Relaxed surfaces of AgAsSe (Pnma)

Miller indices refer to the conventional cell with roughly a = 12.5 Å, b = 4.1 Å, c = 6.3 Å. A slab's termination, or an adsorbate's site, needn't be the most stable one. Unless it was free, the lattice is the bulk crystal's, which may come from another functional.

A (100) slab (4 Ag, 4 As and 4 Se atoms), relaxed in RPBE:
12
Lattice="4.2114 0 0 0 6.3006 0 0 0 24.7299" pbc="T T F"
Se 1.053 1.28 7.169
Ag 3.159 6.078 7.679
As 3.159 3.872 9.068
As 1.053 2.294 9.336
Ag 1.053 0.38 11.218
Se 3.159 4.997 11.202
Se 1.053 1.847 13.528
Ag 3.159 3.53 13.511
As 3.159 5.444 15.394
As 1.053 0.721 15.662
Ag 1.053 2.928 17.051
Se 3.159 4.43 17.561

A (100) slab with N added as an adsorbate (8 Ag, 8 As, 1 N and 8 Se atoms), relaxed in RPBE with the first 16 atoms held:
25
Lattice="4.2114 6.3006 0 -4.2114 6.3006 0 0 0 24.7299" pbc="T T F"
Se -3.159 7.58 5.919
Se 1.053 7.58 5.919
Ag -1.053 6.078 6.429
Ag 3.159 6.078 6.429
As -1.053 3.872 7.818
As -1.053 10.172 7.818
As 1.053 2.294 8.086
As 1.053 8.595 8.086
Se -1.053 4.997 9.952
Se 3.159 4.997 9.952
Ag -3.159 6.681 9.968
Ag 1.053 6.681 9.968
Se 1.053 1.847 12.278
Ag -1.053 3.53 12.261
Se 1.053 8.147 12.278
Ag -1.053 9.831 12.261
N -0.236 11.881 13.805
As -1.189 5.507 14.123
As 2.389 5.034 14.412
As -3.316 6.887 14.355
As 0.714 7.164 14.489
Ag 0.722 9.421 15.913
Ag 0.539 2.638 15.969
Se -1.314 4.513 16.322
Se 2.635 4.123 16.679

A (100) slab with N added as an adsorbate (8 Ag, 8 As, 1 N and 8 Se atoms), relaxed in RPBE with the first 16 atoms held:
25
Lattice="4.2114 6.3006 0 -4.2114 6.3006 0 0 0 24.7299" pbc="T T F"
Se -3.159 7.58 5.919
Se 1.053 7.58 5.919
Ag -1.053 6.078 6.429
Ag 3.159 6.078 6.429
As -1.053 3.872 7.818
As -1.053 10.172 7.818
As 1.053 2.294 8.086
As 1.053 8.595 8.086
Se -1.053 4.997 9.952
Se 3.159 4.997 9.952
Ag -3.159 6.681 9.968
Ag 1.053 6.681 9.968
Se 1.053 1.847 12.278
Ag -1.053 3.53 12.261
Se 1.053 8.147 12.278
Ag -1.053 9.831 12.261
As -1.546 5.459 14.192
N 3.294 6.528 14.427
As 1.485 7.097 14.447
As 2.603 4.781 14.52
As -3.378 7.232 14.505
Ag 0.587 3.007 16.146
Ag 0.698 8.974 16.055
Se -1.553 4.444 16.337
Se -1.325 10.377 16.837

A (100) slab (8 Ag, 8 As and 8 Se atoms), relaxed in RPBE with the first 16 atoms held:
24
Lattice="4.2114 6.3006 0 -4.2114 6.3006 0 0 0 24.7299" pbc="T T F"
Se -3.159 7.58 5.919
Se 1.053 7.58 5.919
Ag -1.053 6.078 6.429
Ag 3.159 6.078 6.429
As -1.053 3.872 7.818
As -1.053 10.172 7.818
As 1.053 2.294 8.086
As 1.053 8.595 8.086
Se -1.053 4.997 9.952
Se 3.159 4.997 9.952
Ag -3.159 6.681 9.968
Ag 1.053 6.681 9.968
Se 1.053 1.847 12.278
Ag -1.053 3.53 12.261
Se 1.053 8.147 12.278
Ag -1.053 9.831 12.261
As 3.155 5.449 14.142
As -1.051 5.451 14.139
As -3.16 7.027 14.416
As 1.051 7.029 14.417
Ag 1.063 2.944 15.79
Ag 1.049 9.246 15.792
Se -1.05 4.438 16.308
Se -1.052 10.746 16.314

A (100) slab with H added as an adsorbate (8 Ag, 8 As, 1 H and 8 Se atoms), relaxed in RPBE with the first 16 atoms held:
25
Lattice="4.2114 6.3006 0 -4.2114 6.3006 0 0 0 24.7299" pbc="T T F"
Se -3.159 7.58 5.919
Se 1.053 7.58 5.919
Ag -1.053 6.078 6.429
Ag 3.159 6.078 6.429
As -1.053 3.872 7.818
As -1.053 10.172 7.818
As 1.053 2.294 8.086
As 1.053 8.595 8.086
Se -1.053 4.997 9.952
Se 3.159 4.997 9.952
Ag -3.159 6.681 9.968
Ag 1.053 6.681 9.968
Se 1.053 1.847 12.278
Ag -1.053 3.53 12.261
Se 1.053 8.147 12.278
Ag -1.053 9.831 12.261
As 3.141 5.511 14.037
As -0.978 5.551 14.204
As -3.2 6.943 14.374
As 1.094 7.045 14.438
Ag 0.091 2.566 15.744
Ag 1.317 9.24 15.807
H 2.184 3.582 16.089
Se -0.881 10.83 16.319
Se -1.018 4.719 16.507

A (100) slab with H added as an adsorbate (8 Ag, 8 As, 1 H and 8 Se atoms), relaxed in RPBE with the first 16 atoms held:
25
Lattice="4.2114 6.3006 0 -4.2114 6.3006 0 0 0 24.7299" pbc="T T F"
Se -3.159 7.58 5.919
Se 1.053 7.58 5.919
Ag -1.053 6.078 6.429
Ag 3.159 6.078 6.429
As -1.053 3.872 7.818
As -1.053 10.172 7.818
As 1.053 2.294 8.086
As 1.053 8.595 8.086
Se -1.053 4.997 9.952
Se 3.159 4.997 9.952
Ag -3.159 6.681 9.968
Ag 1.053 6.681 9.968
Se 1.053 1.847 12.278
Ag -1.053 3.53 12.261
Se 1.053 8.147 12.278
Ag -1.053 9.831 12.261
As 2.654 5.239 14.235
As -1.076 5.495 14.151
H 4.106 6.212 14.316
As 0.921 7.069 14.466
As -2.892 7.212 14.455
Ag 0.882 9.329 15.845
Ag 0.811 2.943 15.97
Se -1.225 4.546 16.368
Se 2.936 4.435 16.462

A (100) slab with H added as an adsorbate (8 Ag, 8 As, 1 H and 8 Se atoms), relaxed in RPBE with the first 16 atoms held:
25
Lattice="4.2114 6.3006 0 -4.2114 6.3006 0 0 0 24.7299" pbc="T T F"
Se -3.159 7.58 5.919
Se 1.053 7.58 5.919
Ag -1.053 6.078 6.429
Ag 3.159 6.078 6.429
As -1.053 3.872 7.818
As -1.053 10.172 7.818
As 1.053 2.294 8.086
As 1.053 8.595 8.086
Se -1.053 4.997 9.952
Se 3.159 4.997 9.952
Ag -3.159 6.681 9.968
Ag 1.053 6.681 9.968
Se 1.053 1.847 12.278
Ag -1.053 3.53 12.261
Se 1.053 8.147 12.278
Ag -1.053 9.831 12.261
H -1.053 4.997 13.61
As 3.159 5.493 14.131
As -3.439 7.225 14.502
As 1.333 7.225 14.502
As -1.053 6.076 14.788
Ag 0.875 3.14 15.895
Ag 1.23 9.441 15.895
Se -1.053 10.766 16.301
Se -1.053 4.746 16.774

A (100) slab with C added as an adsorbate (8 Ag, 8 As, 1 C and 8 Se atoms), relaxed in RPBE with the first 16 atoms held:
25
Lattice="4.2114 6.3006 0 -4.2114 6.3006 0 0 0 24.7299" pbc="T T F"
Se -3.159 7.58 5.919
Se 1.053 7.58 5.919
Ag -1.053 6.078 6.429
Ag 3.159 6.078 6.429
As -1.053 3.872 7.818
As -1.053 10.172 7.818
As 1.053 2.294 8.086
As 1.053 8.595 8.086
Se -1.053 4.997 9.952
Se 3.159 4.997 9.952
Ag -3.159 6.681 9.968
Ag 1.053 6.681 9.968
Se 1.053 1.847 12.278
Ag -1.053 3.53 12.261
Se 1.053 8.147 12.278
Ag -1.053 9.831 12.261
As -1.053 5.514 14.051
As 3.159 5.45 14.253
As -3.051 7.107 14.442
As 0.946 7.107 14.442
Ag 1.473 3.17 15.667
Ag 0.633 9.47 15.667
C -1.053 10.901 15.958
Se -1.053 4.196 16.053
Se 3.159 5.117 17.688

A (100) slab with C added as an adsorbate (8 Ag, 8 As, 1 C and 8 Se atoms), relaxed in RPBE with the first 16 atoms held:
25
Lattice="4.2114 6.3006 0 -4.2114 6.3006 0 0 0 24.7299" pbc="T T F"
Se -3.159 7.58 5.919
Se 1.053 7.58 5.919
Ag -1.053 6.078 6.429
Ag 3.159 6.078 6.429
As -1.053 3.872 7.818
As -1.053 10.172 7.818
As 1.053 2.294 8.086
As 1.053 8.595 8.086
Se -1.053 4.997 9.952
Se 3.159 4.997 9.952
Ag -3.159 6.681 9.968
Ag 1.053 6.681 9.968
Se 1.053 1.847 12.278
Ag -1.053 3.53 12.261
Se 1.053 8.147 12.278
Ag -1.053 9.831 12.261
As -1.047 5.468 14.135
As 3.223 5.504 14.142
As 1.047 6.995 14.383
As -3.045 7.109 14.475
Ag 1.418 3.193 15.62
C -1.128 10.826 15.769
Ag 1.269 9.043 15.946
Se -0.876 4.377 16.273
Se -0.066 11 17.231
